Relaxed surfaces of Pd4CuAl (C2/m)

Miller indices refer to the conventional cell with roughly a = 10.7 Å, b = 2.9 Å, c = 5.8 Å, beta = 105.6°. A slab's termination, or an adsorbate's site, needn't be the most stable one. Unless it was free, the lattice is the bulk crystal's, which may come from another functional.

A (100) slab (2 Al, 2 Cu and 8 Pd atoms), relaxed in RPBE:
12
Lattice="2.9385 0 0 0 5.8342 0 0 0 22.6625" pbc="T T F"
Pd 0 0.038 7.162
Pd 0 2.865 7.177
Al 1.469 1.443 8.719
Cu 1.469 4.377 8.728
Pd 0 0.025 10.344
Pd 0 2.885 10.332
Pd 1.469 1.482 12.331
Pd 1.469 4.342 12.319
Al 0 2.924 13.944
Cu 0 5.824 13.934
Pd 1.469 1.502 15.485
Pd 1.469 4.329 15.5

A (100) slab with H added as an adsorbate (4 Al, 4 Cu, 1 H and 16 Pd atoms), relaxed in RPBE with the first 12 atoms held:
25
Lattice="-5.8769 0 0 -2.9385 -5.8342 0 0 0 22.6625" pbc="T T F"
Pd -5.877 -5.796 5.912
Pd -2.938 -5.796 5.912
Pd -5.877 -2.969 5.927
Pd -2.938 -2.969 5.927
Al -7.346 -4.391 7.469
Al -4.408 -4.391 7.469
Cu -4.408 -1.458 7.478
Cu -1.469 -1.458 7.478
Pd -5.877 -5.81 9.094
Pd -2.938 -5.81 9.094
Pd -5.877 -2.949 9.082
Pd -2.938 -2.949 9.082
Pd -4.408 -4.362 11.087
Pd -7.346 -4.349 11.083
Pd -4.408 -1.486 11.075
Pd -1.469 -1.494 11.069
Al -5.878 -2.909 12.682
Al -2.937 -2.909 12.682
Cu -5.876 -0.01 12.687
Cu -2.939 -0.01 12.687
Pd -4.408 -4.339 14.227
Pd -4.408 -1.498 14.245
Pd -7.346 -4.318 14.274
Pd -1.469 -1.519 14.29
H -7.346 -2.927 15.306

A (100) slab with H added as an adsorbate (4 Al, 4 Cu, 1 H and 16 Pd atoms), relaxed in RPBE with the first 12 atoms held:
25
Lattice="-5.8769 0 0 -2.9385 -5.8342 0 0 0 22.6625" pbc="T T F"
Pd -5.877 -5.796 5.912
Pd -2.938 -5.796 5.912
Pd -5.877 -2.969 5.927
Pd -2.938 -2.969 5.927
Al -7.346 -4.391 7.469
Al -4.408 -4.391 7.469
Cu -4.408 -1.458 7.478
Cu -1.469 -1.458 7.478
Pd -5.877 -5.81 9.094
Pd -2.938 -5.81 9.094
Pd -5.877 -2.949 9.082
Pd -2.938 -2.949 9.082
Pd -7.342 -4.352 11.081
Pd -4.412 -4.345 11.076
Pd -4.405 -1.488 11.076
Pd -1.473 -1.495 11.068
Al -5.882 -2.908 12.692
Al -2.943 -2.914 12.692
Cu -5.877 -0.003 12.681
Cu -2.925 -0.004 12.697
Pd -7.343 -4.313 14.243
Pd -4.39 -4.338 14.304
Pd -4.404 -1.519 14.252
Pd -1.451 -1.492 14.313
H -3.314 -5.833 14.508

A (100) slab with H added as an adsorbate (4 Al, 4 Cu, 1 H and 16 Pd atoms), relaxed in RPBE with the first 12 atoms held:
25
Lattice="-5.8769 0 0 -2.9385 -5.8342 0 0 0 22.6625" pbc="T T F"
Pd -5.877 -5.796 5.912
Pd -2.938 -5.796 5.912
Pd -5.877 -2.969 5.927
Pd -2.938 -2.969 5.927
Al -7.346 -4.391 7.469
Al -4.408 -4.391 7.469
Cu -4.408 -1.458 7.478
Cu -1.469 -1.458 7.478
Pd -5.877 -5.81 9.094
Pd -2.938 -5.81 9.094
Pd -5.877 -2.949 9.082
Pd -2.938 -2.949 9.082
Pd -7.342 -4.345 11.077
Pd -4.412 -4.345 11.077
Pd -4.405 -1.497 11.068
Pd -1.472 -1.497 11.068
Al -5.877 -2.923 12.707
Al -2.938 -2.897 12.707
Cu -5.877 -0.006 12.657
Cu -2.938 -0.006 12.695
Pd -7.368 -4.341 14.277
Pd -4.386 -4.341 14.277
Pd -4.43 -1.492 14.29
Pd -1.447 -1.492 14.29
H -5.877 -0.003 14.471

A (100) slab with CO added as an adsorbate (4 Al, 1 C, 4 Cu, 1 O and 16 Pd atoms), relaxed in RPBE with the first 12 atoms held:
26
Lattice="-5.8769 0 0 -2.9385 -5.8342 0 0 0 22.6625" pbc="T T F"
Pd -5.877 -5.796 5.912
Pd -2.938 -5.796 5.912
Pd -5.877 -2.969 5.927
Pd -2.938 -2.969 5.927
Al -7.346 -4.391 7.469
Al -4.408 -4.391 7.469
Cu -4.408 -1.458 7.478
Cu -1.469 -1.458 7.478
Pd -5.877 -5.81 9.094
Pd -2.938 -5.81 9.094
Pd -5.877 -2.949 9.082
Pd -2.938 -2.949 9.082
Pd -7.345 -4.37 11.086
Pd -4.407 -4.35 11.111
Pd -4.407 -1.491 11.097
Pd -1.468 -1.474 11.071
Al -5.899 -2.908 12.646
Al -2.913 -2.908 12.646
Cu -5.875 -0.011 12.713
Cu -2.937 -0.011 12.713
Pd -7.344 -4.334 14.227
Pd -1.467 -1.505 14.247
Pd -4.405 -4.295 14.317
Pd -4.405 -1.548 14.34
C -4.393 -2.939 15.85
O -4.384 -2.937 17.02

A (100) slab with CO added as an adsorbate (4 Al, 1 C, 4 Cu, 1 O and 16 Pd atoms), relaxed in RPBE with the first 12 atoms held:
26
Lattice="-5.8769 0 0 -2.9385 -5.8342 0 0 0 22.6625" pbc="T T F"
Pd -5.877 -5.796 5.912
Pd -2.938 -5.796 5.912
Pd -5.877 -2.969 5.927
Pd -2.938 -2.969 5.927
Al -7.346 -4.391 7.469
Al -4.408 -4.391 7.469
Cu -4.408 -1.458 7.478
Cu -1.469 -1.458 7.478
Pd -5.877 -5.81 9.094
Pd -2.938 -5.81 9.094
Pd -5.877 -2.949 9.082
Pd -2.938 -2.949 9.082
Pd -4.408 -1.485 11.048
Pd -1.469 -1.497 11.04
Pd -4.408 -4.358 11.085
Pd -7.346 -4.347 11.165
Al -5.858 -2.885 12.663
Al -2.957 -2.885 12.663
Cu -5.894 -0.044 12.667
Cu -2.922 -0.044 12.667
Pd -4.408 -4.341 14.182
Pd -1.469 -1.557 14.228
Pd -4.408 -1.517 14.246
Pd -7.346 -4.428 14.305
C -7.346 -4.359 16.225
O -7.346 -4.281 17.377
